Relaxed point defects in SrHfO3 (Pnma)

Each is one defect in a periodic cell, named by the atoms that it adds and removes. Nearby atoms may have rearranged, and its site needn't be the most stable one. Unless it was free, the lattice is the bulk crystal's, which may come from another functional.

Sr in place of one O atom (Hf16O47Sr17, charge +2), loosely relaxed in r2SCAN:
80
Lattice="0 0 11.5367 -5.7977 -8.1643 5.7684 5.7977 -8.1643 5.7684" pbc="T T T"
Sr -0.208 -2.061 2.862
O 1.208 -3.759 4.095
O -1.691 -3.85 4.562
O 0.041 -6.124 5.446
Sr 3.174 -6.123 5.663
Hf -0.031 -4.016 5.705
Sr -2.748 -6.123 5.87
O -0.028 -2.039 6.156
O 1.751 -8.057 6.896
O 1.751 -4.191 6.897
O -4.151 -7.986 6.996
O 4.586 -8.02 7.425
O -1.225 -7.785 7.474
O -1.226 -4.461 7.473
Sr 0.842 -6.123 7.789
O -2.723 -10.232 8.272
O 2.894 -10.203 8.39
Hf -3.038 -8.297 8.631
Hf 2.85 -12.237 8.697
Sr -0.108 -10.135 8.684
Hf 2.946 -8.204 8.658
Sr -0.108 -2.112 8.684
O 3.016 -6.123 8.822
Sr -1.109 -6.123 9.461
O 1.224 -11.977 9.912
O -4.58 -8.515 9.903
O 1.203 -8.179 9.863
O 1.204 -4.069 9.864
O -1.67 -12.054 10.289
O 4.13 -8.41 10.298
O -1.717 -8.305 10.316
O -1.715 -3.941 10.315
O -0.068 -14.287 11.242
Hf -0.013 -12.232 11.522
Sr 2.752 -10.177 11.515
Sr 2.948 -6.123 11.51
Sr -3.046 -10.205 11.558
Hf -0.023 -8.185 11.602
Hf 5.75 -8.162 11.561
O -0.181 -6.123 11.597
Hf -0.024 -4.062 11.602
O 0.054 -10.194 11.813
Sr -2.995 -6.122 11.822
O 0.054 -2.052 11.811
O 1.645 -12.425 12.766
O -4.221 -7.971 12.832
O 1.635 -7.973 12.778
O 1.633 -4.273 12.78
O 4.485 -7.833 13.144
O -1.213 -12.391 13.193
O -1.29 -8.051 13.232
O -1.292 -4.196 13.231
O 3.078 -10.179 14.041
O -2.904 -10.208 14.16
Sr 0.041 -14.288 14.407
Hf -2.852 -12.208 14.426
Hf 2.758 -12.113 14.4
Sr -0.21 -10.187 14.399
Hf 2.88 -8.149 14.415
Sr 0.076 -6.124 14.361
Hf 2.88 -4.098 14.416
Hf -2.948 -8.173 14.466
O -2.987 -6.123 14.704
O 2.737 -6.123 14.763
O 1.207 -8.488 15.63
O 1.218 -11.891 15.672
O -4.577 -8.432 15.678
O -1.667 -12.001 16.065
O -1.693 -8.395 16.1
O 4.126 -8.356 16.059
O 0.002 -14.287 16.953
Hf -0.031 -8.231 17.241
Hf -0.048 -12.249 17.329
Sr -3.046 -10.234 17.283
Sr 2.752 -10.207 17.325
Hf 5.785 -8.178 17.291
O -0.029 -10.208 17.693
O 1.574 -12.441 18.603
O -1.315 -12.579 18.91
Sr 0.08 -14.287 20.195

Sr in place of one O atom (Hf16O47Sr17, charge +4), loosely relaxed in r2SCAN:
80
Lattice="0 0 11.5367 -5.7977 -8.1643 5.7684 5.7977 -8.1643 5.7684" pbc="T T T"
Sr -0.163 -2.104 2.899
O 1.299 -3.787 4.194
O -1.596 -3.854 4.53
O 0.007 -6.123 5.499
Sr -2.782 -6.123 5.773
Sr 3.049 -6.123 5.803
Hf 0.011 -4.07 5.774
O 0.004 -2.045 6.155
O 1.631 -7.949 7.062
O 1.63 -4.297 7.064
O -4.223 -7.78 7.154
O 4.489 -7.973 7.315
O -1.376 -7.71 7.498
O -1.377 -4.535 7.495
O -2.877 -10.392 8
O 2.983 -10.204 8.396
Sr 0.593 -6.123 8.366
Hf -2.977 -8.595 8.501
Hf 2.961 -8.184 8.643
Hf 2.898 -12.219 8.738
Sr 0.007 -10.254 8.693
Sr 0.006 -1.992 8.692
O 2.995 -6.123 8.91
Sr -2.012 -6.123 9.439
O -4.409 -8.452 9.928
O 1.36 -11.948 10.041
O 1.336 -8.329 9.957
O 1.339 -3.919 9.959
O -1.664 -3.787 10.149
O -1.555 -11.949 10.159
O -1.668 -8.457 10.153
O 4.281 -8.364 10.198
O -0.332 -6.123 10.996
O -0.103 -14.287 11.186
Sr 2.781 -10.074 11.322
Hf -0.004 -12.24 11.53
Hf -0.035 -8.149 11.529
Sr 3.011 -6.123 11.519
Hf -0.035 -4.097 11.529
Hf -0.004 -0.006 11.53
Sr -2.979 -10.234 11.59
Hf -5.781 -8.163 11.553
O 0.069 -10.172 11.872
O 0.07 -2.074 11.871
Sr -2.99 -6.123 12.176
O 1.497 -7.742 12.841
O 1.496 -4.503 12.843
O 1.573 -12.632 12.925
O -4.274 -8.029 12.961
O 4.434 -7.767 13.044
O -1.31 -12.439 13.082
O -1.355 -7.91 13.122
O -1.358 -4.336 13.119
O 2.92 -10.019 13.768
O -2.813 -10.207 14.165
Hf 2.821 -11.816 14.269
Sr -0.074 -14.288 14.382
Hf -2.836 -12.227 14.411
Sr -0.164 -10.142 14.437
Hf 2.879 -8.063 14.399
Sr 0.08 -6.122 14.434
Hf 2.88 -4.183 14.399
Hf -2.899 -8.192 14.507
O -2.994 -6.123 14.705
O 2.822 -6.123 14.881
O 1.393 -11.958 15.7
O 1.296 -8.459 15.728
O -4.44 -8.461 15.806
O 4.241 -8.461 15.929
O -1.514 -12.047 15.965
O -1.599 -8.392 16.07
O 0.244 -14.288 16.952
Sr -3.017 -10.337 17.091
Hf 0.017 -12.248 17.322
Hf 0.011 -8.176 17.311
Sr 2.818 -10.177 17.358
O 0.005 -10.202 17.692
O 1.521 -12.384 18.732
O -1.365 -12.645 18.81
Sr 0.027 -14.288 20.204

Sr in place of one O atom (Hf16O47Sr17, charge -2), loosely relaxed in r2SCAN:
80
Lattice="0 0 11.5367 -5.7977 -8.1643 5.7684 5.7977 -8.1643 5.7684" pbc="T T T"
Sr -0.115 -2.14 2.937
O 1.363 -3.821 4.227
O -1.55 -3.748 4.454
O -0.074 -6.112 5.414
Hf 0.032 -8.143 5.82
Sr 2.962 -6.127 5.804
Hf -0.007 -4.068 5.807
Sr -2.734 -6.11 5.888
O 0.091 -2.022 6.191
O -4.132 -8.003 7.02
O 1.612 -7.862 7.094
O 1.469 -4.378 7.146
O 4.474 -7.895 7.324
O -1.308 -4.347 7.335
O -1.198 -7.94 7.413
O -2.783 -10.251 8.171
O 2.963 -10.195 8.271
Sr 0.075 -6.042 8.61
Hf 2.889 -12.236 8.681
Sr -0.044 -10.216 8.688
Hf -2.776 -8.252 8.661
Hf 2.909 -8.146 8.674
Sr -0.154 -2.129 8.697
O -2.804 -6.223 8.924
O 2.702 -6.131 9.052
O 1.357 -11.873 9.972
O -4.414 -8.571 9.996
O 1.356 -8.502 10.019
O 1.279 -3.76 9.995
O -1.48 -11.887 10.059
O 4.296 -8.436 10.187
O -1.548 -8.569 10.259
O -1.586 -3.803 10.256
O -0.092 -6.135 11.133
O -0.05 -14.302 11.161
Hf -0.019 -12.269 11.478
Hf 0.007 -8.152 11.528
Sr 3.08 -6.063 11.544
Sr -2.844 -6.012 11.509
Hf -0.009 -4.09 11.537
Hf 0.002 -0.02 11.515
Sr -2.927 -10.34 11.55
Sr 2.76 -10.275 11.552
Hf -5.766 -8.177 11.585
O 0.03 -2.049 11.941
O 0.045 -10.201 12.008
O 1.683 -12.49 12.725
O -1.686 -12.405 12.722
O 1.548 -7.88 12.905
O -4.199 -7.775 12.851
O 1.558 -4.402 12.858
O 4.503 -7.813 13.094
O -1.311 -4.377 13.143
O -1.3 -7.806 13.152
O 3.102 -10.145 14.028
O -2.847 -10.145 14.097
Hf -2.9 -12.236 14.417
Sr -0.169 -9.636 14.437
Hf 2.951 -8.154 14.414
Hf -2.944 -8.099 14.432
Sr 0.168 -6.035 14.419
Sr 0.395 -14.948 14.492
Sr -0.005 -12.329 14.475
Hf 2.823 -12.241 14.462
O 2.876 -6.116 14.822
O -2.992 -6.095 14.908
O -4.529 -8.464 15.69
O 1.374 -8.337 15.782
O 4.233 -8.445 15.999
O -1.683 -11.962 16.145
O -1.598 -8.374 16.052
O -0.046 -14.298 16.866
Sr -3.061 -10.197 17.222
Sr 2.817 -10.18 17.268
Hf 0.03 -12.208 17.37
O 0.117 -10.19 17.717
O 1.554 -12.571 18.716
O -1.335 -12.664 18.87
Sr 0.101 -14.259 20.167
Hf -2.854 -12.252 20.158

Sr in place of one O atom (Hf16O47Sr17, charge -4), loosely relaxed in r2SCAN:
80
Lattice="0 0 11.5367 -5.7977 -8.1643 5.7684 5.7977 -8.1643 5.7684" pbc="T T T"
Sr -0.109 -2.136 2.942
O 1.331 -3.862 4.204
O -1.577 -3.746 4.48
O -0.119 -6.128 5.387
Hf 0.015 -8.172 5.821
Sr 2.975 -6.133 5.777
Hf -0.023 -4.098 5.823
Sr -2.741 -6.101 5.894
O 0.13 -2.088 6.223
O -4.155 -7.927 7.034
O 1.628 -7.857 7.073
O 1.471 -4.465 7.127
O -1.232 -7.924 7.403
O 4.506 -7.831 7.374
O -1.295 -4.375 7.374
O -2.856 -10.23 8.169
O 3.012 -10.183 8.275
Sr 0.075 -6.073 8.621
Hf 2.892 -4.097 8.637
Hf 2.892 -12.229 8.668
Sr -0.107 -10.242 8.651
Hf -2.834 -8.23 8.665
Hf 2.912 -8.138 8.676
Sr -0.2 -2.098 8.711
O -2.811 -6.209 8.959
O 2.701 -6.141 9.086
O 1.326 -11.883 9.9
O -4.412 -8.644 10.017
O 1.307 -8.471 9.953
O 1.256 -3.729 9.967
O -1.53 -11.85 10.083
O 4.253 -8.443 10.248
O -1.586 -8.514 10.277
O -1.609 -3.786 10.281
O -0.085 -14.293 11.059
O -0.093 -6.106 11.132
Hf 0.007 -16.29 11.548
Hf -0.025 -12.258 11.484
Sr -2.955 -10.324 11.545
Sr 2.723 -10.27 11.539
Hf 0.005 -8.138 11.512
Sr -2.781 -6.032 11.526
Hf -0.005 -4.061 11.531
Hf -5.751 -8.223 11.62
Sr 3.124 -6.061 11.585
O 0.051 -10.167 11.895
O 0.063 -2.024 11.96
O 1.754 -12.411 12.629
O -1.71 -12.428 12.705
O -4.126 -7.848 12.829
O 1.591 -4.401 12.816
O 1.597 -7.897 12.861
O 4.568 -7.929 13.212
O -1.274 -7.78 13.168
O -1.254 -4.365 13.176
O 3.069 -10.157 14.027
O -2.824 -10.166 14.097
Sr 0.007 -12.288 14.387
Sr -0.108 -9.674 14.35
Hf 2.964 -8.172 14.435
Hf -2.924 -8.122 14.444
Sr 0.199 -6.037 14.422
Hf 2.776 -12.258 14.479
Sr 0.368 -14.866 14.754
O 2.901 -6.113 14.77
O -2.985 -6.096 14.881
O -4.526 -8.459 15.697
O 1.341 -8.307 15.753
O -1.598 -8.419 16.049
O -1.728 -12.063 16.148
O 4.187 -8.466 16.065
O -0.088 -14.367 17.164
Hf 0.079 -12.254 17.218
Sr -3.039 -10.231 17.209
Sr 2.757 -10.198 17.274
O 0.124 -10.165 17.726
O 1.644 -12.523 18.63
O -1.293 -12.526 18.892
Sr 0.132 -14.213 20.068
Hf -2.841 -12.235 20.142

Sr in place of one O atom (Hf16O47Sr17, charge +3, atomic moments summing to 0.4 μB), loosely relaxed in r2SCAN:
80
Lattice="0 0 11.5367 -5.7977 -8.1643 5.7684 5.7977 -8.1643 5.7684" pbc="T T T"
Sr -0.205 -2.054 2.867
O 1.216 -3.759 4.1
O -1.684 -3.864 4.563
O 0.041 -6.123 5.461
Sr 3.158 -6.123 5.687
Hf -0.016 -4.018 5.699
Sr -2.743 -6.123 5.807
O -0.04 -2.039 6.148
O 1.734 -8.052 6.908
O 1.733 -4.194 6.909
O -4.167 -7.885 7.046
O 4.568 -8.044 7.416
O -1.268 -7.762 7.49
O -1.269 -4.485 7.489
Sr 0.808 -6.124 7.822
O -2.757 -10.257 8.216
O 2.867 -10.197 8.43
Hf -3.003 -8.385 8.603
Hf 2.858 -12.228 8.706
Sr -0.063 -10.181 8.682
Hf 2.938 -8.194 8.658
Sr -0.064 -2.066 8.681
O 3.026 -6.123 8.8
Sr -1.179 -6.124 9.481
O 1.249 -12.01 9.941
O -4.555 -8.493 9.898
O 1.187 -8.147 9.856
O 1.189 -4.1 9.858
O -1.651 -12.021 10.271
O 4.136 -8.386 10.29
O -1.735 -8.31 10.304
O -1.733 -3.936 10.302
O -0.111 -14.287 11.239
Hf -0.01 -12.24 11.531
Sr 2.77 -10.155 11.469
Sr 2.968 -6.123 11.5
Sr -3.035 -10.207 11.583
Hf -0.014 -8.186 11.602
Hf 5.764 -8.157 11.552
O -0.239 -6.123 11.582
Hf -0.015 -4.061 11.602
O 0.104 -10.195 11.812
O 0.103 -2.051 11.811
Sr -2.972 -6.123 11.929
O 1.63 -12.526 12.817
O 1.621 -7.927 12.786
O 1.619 -4.319 12.788
O -4.23 -7.992 12.852
O 4.48 -7.825 13.133
O -1.23 -12.367 13.183
O -1.302 -8.076 13.217
O -1.304 -4.17 13.215
O 3.043 -10.154 13.984
O -2.931 -10.214 14.199
Sr 0.016 -14.287 14.386
Hf -2.859 -12.217 14.426
Hf 2.794 -12.027 14.372
Sr -0.206 -10.194 14.404
Hf 2.885 -8.123 14.414
Sr 0.074 -6.124 14.354
Hf 2.885 -4.124 14.414
Hf -2.94 -8.182 14.474
O -2.962 -6.123 14.655
O 2.749 -6.123 14.791
O 1.214 -8.487 15.634
O 1.244 -11.915 15.668
O -4.552 -8.399 15.706
O 4.144 -8.388 16.041
O -1.659 -12.023 16.057
O -1.686 -8.382 16.102
O 0.045 -14.287 16.946
Sr -3.028 -10.256 17.236
Hf -0.016 -8.229 17.235
Hf -0.034 -12.253 17.321
Hf 5.788 -8.171 17.3
Sr 2.762 -10.205 17.351
O -0.04 -10.207 17.685
O 1.566 -12.42 18.623
O -1.32 -12.587 18.898
Sr 0.075 -14.287 20.201

Sr in place of one O atom (Hf16O47Sr17, charge -3, atomic moments summing to 0.7 μB), loosely relaxed in r2SCAN:
80
Lattice="0 0 11.5367 -5.7977 -8.1643 5.7684 5.7977 -8.1643 5.7684" pbc="T T T"
Sr -0.1 -2.133 2.936
O 1.344 -3.862 4.216
O -1.576 -3.753 4.472
O -0.114 -6.126 5.399
Hf 0.018 -8.169 5.82
Sr 2.968 -6.129 5.782
Hf -0.028 -4.097 5.822
Sr -2.748 -6.107 5.884
Hf 0.041 -0.068 5.865
O 0.125 -2.09 6.231
O -4.157 -7.925 7.048
O 1.63 -7.861 7.081
O 1.455 -4.459 7.151
O -1.229 -7.932 7.405
O 4.528 -7.845 7.385
O -1.318 -4.372 7.366
O -2.848 -10.23 8.17
O 3.007 -10.184 8.272
Sr -0.088 -10.236 8.631
Sr 0.073 -6.076 8.621
Hf 2.859 -4.069 8.634
Hf 2.893 -12.227 8.662
Hf -2.819 -8.237 8.664
Hf 2.923 -8.142 8.673
Sr -0.214 -2.09 8.719
O -2.807 -6.221 8.966
O 2.782 -6.125 9.061
O 1.32 -11.88 9.898
O -4.405 -8.636 10.021
O 1.326 -8.449 9.959
O 1.248 -3.739 9.951
O -1.511 -11.841 10.069
O 4.264 -8.453 10.248
O -1.57 -8.521 10.268
O -1.615 -3.801 10.273
O -0.086 -14.285 11.078
O -0.084 -6.107 11.13
Hf 0.008 -16.293 11.55
Hf -0.024 -12.242 11.464
Sr -2.953 -10.306 11.538
Sr 2.732 -10.267 11.541
Hf 0.014 -8.134 11.51
Sr -2.775 -6.043 11.534
Hf -0.008 -4.063 11.532
Sr 3.109 -6.073 11.583
O 0.068 -10.164 11.904
O 0.064 -2.029 11.944
O 1.726 -12.438 12.636
O -1.723 -12.404 12.693
O -4.127 -7.85 12.827
O 1.587 -4.392 12.819
O 1.592 -7.891 12.873
O 4.569 -7.957 13.221
O -1.274 -7.787 13.163
O -1.265 -4.366 13.164
O 3.028 -10.166 14.046
O -2.821 -10.159 14.096
Sr -0.015 -12.298 14.379
Sr -0.09 -9.662 14.356
Hf 2.96 -8.166 14.442
Hf -2.926 -8.115 14.443
Sr 0.192 -6.035 14.425
Hf 2.786 -12.265 14.478
Sr 0.37 -14.875 14.775
O 2.911 -6.112 14.771
O -2.993 -6.092 14.872
O -4.521 -8.453 15.702
O 1.345 -8.299 15.76
O -1.591 -8.41 16.038
O -1.736 -12.059 16.134
O 4.186 -8.463 16.071
O -0.109 -14.38 17.169
Hf 0.069 -12.267 17.22
Sr -3.031 -10.222 17.213
Sr 2.755 -10.202 17.273
O 0.113 -10.168 17.703
O 1.627 -12.516 18.624
O -1.293 -12.53 18.888
Sr 0.123 -14.221 20.075
Hf -2.841 -12.236 20.14

Sr in place of one Hf atom (Hf15O48Sr17, charge -2), loosely relaxed in r2SCAN:
80
Lattice="0 0 11.5367 -5.7977 -8.1643 5.7684 5.7977 -8.1643 5.7684" pbc="T T T"
Sr -0.161 -2.021 2.967
O 1.272 -3.811 4.146
O -1.602 -3.819 4.485
O -0.082 -6.121 5.417
Sr 3.111 -6.155 5.823
Sr -2.724 -6.088 5.774
Hf 0.021 -4.083 5.767
Hf -0.001 -0.003 5.767
O 0.089 -2.045 6.127
O 1.661 -7.921 6.994
O 1.63 -4.359 7.029
O -3.933 -7.699 7.084
O -1.282 -4.343 7.366
O -1.161 -7.932 7.463
O 4.476 -7.698 7.631
O -2.849 -10.208 8.242
O 3.022 -10.206 8.269
Sr 0.131 -6.111 8.636
Sr -0.166 -10.194 8.677
Hf -2.868 -8.157 8.653
Hf 2.887 -8.146 8.674
Hf -2.899 -4.084 8.652
Hf 2.897 -4.084 8.652
Sr -0.222 -2.047 8.681
O -2.872 -6.101 9.104
O 2.684 -6.101 9.09
O 1.324 -11.875 9.946
O 1.231 -8.487 9.913
O -4.543 -8.421 9.896
O 1.278 -3.758 9.919
O -1.639 -11.821 10.245
O -1.633 -8.478 10.314
O -1.603 -3.756 10.251
O 4.118 -8.445 10.351
O -0.205 -14.085 10.927
O -0.086 -6.148 11.113
Hf -0.019 -12.233 11.515
Sr -3.043 -10.186 11.506
Sr 2.716 -10.206 11.481
Hf 0.001 -8.166 11.536
Sr -0.001 -0.003 11.536
Sr 3.039 -6.152 11.568
Sr -2.715 -6.119 11.588
Hf 0.018 -4.102 11.557
O 0.086 -10.185 11.958
O 0.212 -2.249 12.148
O -4.116 -7.885 12.716
O 1.603 -12.577 12.82
O 1.632 -7.856 12.757
O 1.639 -4.514 12.829
O -1.321 -4.456 13.13
O -1.278 -12.572 13.155
O 4.543 -7.912 13.174
O -1.233 -7.846 13.156
O -2.685 -10.231 13.983
O 2.87 -10.234 13.965
Sr 0.223 -14.286 14.389
Sr -0.129 -10.221 14.437
Hf -2.888 -8.188 14.398
Hf 2.866 -8.176 14.416
Sr 0.168 -6.142 14.393
Hf -2.9 -4.083 14.419
Hf 2.9 -4.087 14.421
O -3.018 -6.125 14.798
O 2.852 -6.128 14.833
O -4.484 -8.623 15.433
O 1.164 -8.404 15.611
O 1.279 -11.99 15.703
O -1.632 -11.976 16.043
O 3.937 -8.645 15.981
O -1.661 -8.41 16.076
O -0.091 -14.288 16.943
Hf -0.019 -12.25 17.306
Sr 2.715 -10.251 17.295
Sr -3.108 -10.169 17.252
Hf -0.001 -8.167 17.304
O 0.076 -10.212 17.655
O 1.602 -12.514 18.587
O -1.273 -12.525 18.924
Sr 0.161 -14.315 20.11

Sr in place of one Hf atom (Hf15O48Sr17, charge -1, atomic moments summing to 0.9 μB), loosely relaxed in r2SCAN:
80
Lattice="0 0 11.5367 -5.7977 -8.1643 5.7684 5.7977 -8.1643 5.7684" pbc="T T T"
Sr -0.155 -2.027 2.984
O 1.282 -3.814 4.152
O -1.595 -3.824 4.479
O -0.069 -6.121 5.426
Sr 3.075 -6.153 5.82
Sr -2.705 -6.079 5.775
Hf 0.02 -4.084 5.767
Hf 0.001 -0.002 5.766
O 0.087 -2.044 6.113
O 1.653 -7.933 7.003
O 1.63 -4.349 7.032
O -3.935 -7.705 7.08
O -1.283 -4.333 7.367
O -1.173 -7.935 7.454
O 4.477 -7.696 7.624
O -2.848 -10.211 8.256
O 3.026 -10.206 8.271
Sr 0.121 -6.109 8.62
Sr -0.159 -10.198 8.669
Hf -2.864 -8.157 8.664
Hf 2.876 -8.156 8.678
Hf -2.899 -4.084 8.65
Hf 2.899 -4.084 8.653
Sr -0.222 -2.053 8.663
O -2.865 -6.101 9.098
O 2.697 -6.108 9.075
O 1.235 -8.488 9.918
O -4.542 -8.415 9.895
O 1.276 -3.77 9.919
O 1.322 -11.886 9.951
O -1.624 -11.85 10.247
O -1.627 -8.482 10.315
O 4.122 -8.44 10.342
O -1.601 -3.75 10.251
O -0.222 -14.091 10.932
O -0.084 -6.146 11.112
Hf -0.006 -12.213 11.532
Sr -3.043 -10.186 11.51
Sr 2.734 -10.213 11.485
Hf -0.001 -8.167 11.536
Hf 0.007 -4.119 11.54
Sr -0.002 -0.003 11.536
Sr -2.735 -6.123 11.587
Sr 3.046 -6.144 11.561
O 0.084 -10.187 11.96
O 0.225 -2.242 12.14
O -4.122 -7.894 12.727
O 1.6 -12.586 12.821
O 1.628 -7.851 12.756
O 1.623 -4.486 12.827
O -1.322 -4.446 13.119
O -1.278 -12.562 13.152
O 4.54 -7.92 13.172
O -1.234 -7.844 13.154
O -2.699 -10.225 13.997
O 2.862 -10.232 13.972
Sr 0.221 -14.277 14.409
Sr -0.122 -10.226 14.449
Hf -2.877 -8.178 14.392
Hf 2.864 -8.176 14.408
Sr 0.156 -6.134 14.405
Hf -2.898 -4.084 14.421
Hf 2.9 -4.085 14.42
O -3.024 -6.126 14.798
O 2.848 -6.124 14.817
O -4.483 -8.626 15.444
O 1.174 -8.401 15.617
O 1.284 -11.999 15.706
O -1.63 -11.983 16.039
O 3.939 -8.635 15.987
O -1.655 -8.401 16.068
O -0.087 -14.289 16.956
Hf -0.022 -12.25 17.305
Sr 2.704 -10.251 17.294
Sr -3.075 -10.18 17.255
Hf 0.001 -8.166 17.304
O 0.067 -10.212 17.645
O 1.597 -12.506 18.592
O -1.28 -12.521 18.921
Sr 0.155 -14.311 20.088

Hf in place of one O atom (Hf17O47Sr16, charge +2, atomic moments summing to 1.7 μB), loosely relaxed in r2SCAN:
80
Lattice="0 0 11.5367 -5.7977 -8.1643 5.7684 5.7977 -8.1643 5.7684" pbc="T T T"
Sr -0.172 -2.116 2.841
O 1.226 -3.768 4.151
O -1.659 -3.92 4.576
O 0.125 -6.124 5.501
Sr 3.105 -6.123 5.705
Hf -0.005 -4.056 5.769
Sr -2.761 -6.123 5.85
O -0.068 -2.067 6.208
O -4.163 -7.986 6.971
O 1.749 -8.048 6.968
O 1.748 -4.199 6.969
O 4.608 -7.993 7.415
O -1.222 -7.65 7.557
O -1.223 -4.598 7.556
Sr 0.806 -6.124 8.062
O -2.724 -10.251 8.236
O 3.056 -10.231 8.363
Hf -3.092 -8.306 8.624
Hf 2.87 -12.248 8.702
Sr -0.14 -10.147 8.713
Hf 2.992 -8.227 8.664
Sr -0.14 -2.1 8.713
O 3.059 -6.123 8.914
Hf -1.508 -6.124 9.276
O 1.256 -11.928 9.923
O -4.586 -8.558 9.93
O 1.317 -8.35 9.912
O 1.319 -3.897 9.915
O -1.676 -8.256 10.212
O -1.676 -3.991 10.211
O -1.665 -12.036 10.263
O 4.174 -8.424 10.301
O -0.24 -6.123 11.056
O -0.078 -14.287 11.203
Hf -0.022 -12.229 11.507
Sr 2.741 -10.174 11.474
Hf -0.034 -8.136 11.516
Sr 3.03 -6.123 11.534
Hf -0.035 -4.11 11.516
Sr -3.021 -10.209 11.559
Hf 5.757 -8.188 11.58
O -0.027 -10.162 11.79
O -0.028 -2.084 11.788
Sr -3.011 -6.123 11.877
O 1.633 -12.429 12.743
O 1.554 -7.872 12.805
O 1.552 -4.373 12.806
O -4.227 -8.019 12.861
O 4.456 -7.809 13.131
O -1.192 -12.417 13.182
O -1.311 -7.883 13.154
O -1.313 -4.363 13.153
O 3.076 -10.159 14.004
O -2.743 -10.179 14.131
Sr 0 -14.287 14.434
Hf -2.807 -12.184 14.433
Hf 2.706 -12.104 14.392
Sr -0.174 -10.132 14.379
Hf 2.865 -8.142 14.408
Sr 0.102 -6.123 14.438
Hf 2.864 -4.105 14.408
Hf -2.928 -8.162 14.47
O -3.056 -6.123 14.739
O 2.751 -6.123 14.796
O 1.214 -11.849 15.7
O -4.544 -8.48 15.689
O 1.224 -8.479 15.686
O 4.13 -8.374 16.034
O -1.62 -11.985 16.066
O -1.66 -8.326 16.114
O 0.029 -14.287 16.988
Sr -3.058 -10.238 17.242
Hf -0.041 -12.222 17.349
Sr 2.777 -10.202 17.328
Hf -0.005 -8.19 17.305
Hf 5.775 -8.182 17.275
O -0.068 -10.18 17.745
O 1.568 -12.393 18.632
O -1.345 -12.603 18.896
Sr 0.062 -14.287 20.189

Hf in place of one O atom (Hf17O47Sr16, charge +4), loosely relaxed in r2SCAN:
80
Lattice="0 0 11.5367 -5.7977 -8.1643 5.7684 5.7977 -8.1643 5.7684" pbc="T T T"
Sr -0.165 -2.111 2.782
O 1.221 -3.738 4.128
O -1.669 -4.026 4.592
O 0.148 -6.124 5.554
Sr 3.162 -6.123 5.702
Hf 0.046 -4.04 5.69
Sr -2.79 -6.123 5.842
O -0.231 -2.085 6.169
O -4.162 -8.066 6.999
O 1.699 -8.124 6.982
O 1.699 -4.125 6.983
O 4.591 -8.013 7.4
O -1.32 -7.514 7.725
O -1.318 -4.731 7.724
Sr 0.87 -6.125 7.987
O -2.666 -10.242 8.308
O 3.103 -10.237 8.42
Hf -3.103 -8.364 8.642
Hf 2.885 -12.256 8.703
Sr -0.028 -10.206 8.663
Hf 2.989 -8.235 8.672
Sr -0.028 -2.041 8.662
O 3.053 -6.123 8.848
Hf -1.443 -6.122 9.298
O 1.279 -11.94 9.941
O -4.597 -8.588 9.93
O 1.289 -8.371 9.889
O 1.291 -3.875 9.891
O -1.665 -12.139 10.262
O 4.159 -8.322 10.309
O -1.795 -7.995 10.282
O -1.791 -4.246 10.28
O -0.103 -6.122 10.953
O -0.009 -14.287 11.258
Hf -0.014 -12.229 11.501
Sr 2.824 -10.174 11.461
Hf -0.009 -8.13 11.525
Sr 3.02 -6.123 11.508
Hf -0.008 -4.115 11.526
Sr -2.936 -10.203 11.584
Hf 5.76 -8.193 11.578
O -0.171 -10.144 11.688
O -0.167 -2.102 11.69
Sr -3.06 -6.123 11.902
O 1.634 -12.344 12.769
O 1.557 -7.945 12.794
O 1.556 -4.302 12.797
O -4.225 -8.13 12.857
O 4.456 -7.797 13.133
O -1.207 -12.398 13.167
O -1.296 -7.862 13.151
O -1.298 -4.385 13.15
O 3.134 -10.169 14.075
O -2.695 -10.175 14.187
Sr -0.167 -10.139 14.318
Sr -0.049 -14.287 14.445
Hf -2.808 -12.176 14.441
Hf 2.694 -12.047 14.411
Hf 2.893 -8.117 14.402
Sr 0.08 -6.123 14.45
Hf 2.892 -4.13 14.402
Hf -2.913 -8.155 14.47
O -3.123 -6.123 14.64
O 2.67 -6.124 14.779
O 1.203 -11.818 15.701
O -4.52 -8.469 15.707
O 1.22 -8.51 15.663
O 4.131 -8.272 16.032
O -1.635 -12.087 16.075
O -1.67 -8.221 16.13
O 0.119 -14.287 17.029
Sr -2.975 -10.238 17.229
Hf 0.046 -8.208 17.226
Hf -0.038 -12.218 17.347
Hf 5.783 -8.182 17.269
Sr 2.863 -10.208 17.353
O -0.233 -10.161 17.708
O 1.57 -12.282 18.629
O -1.344 -12.615 18.899
Sr 0.058 -14.287 20.214
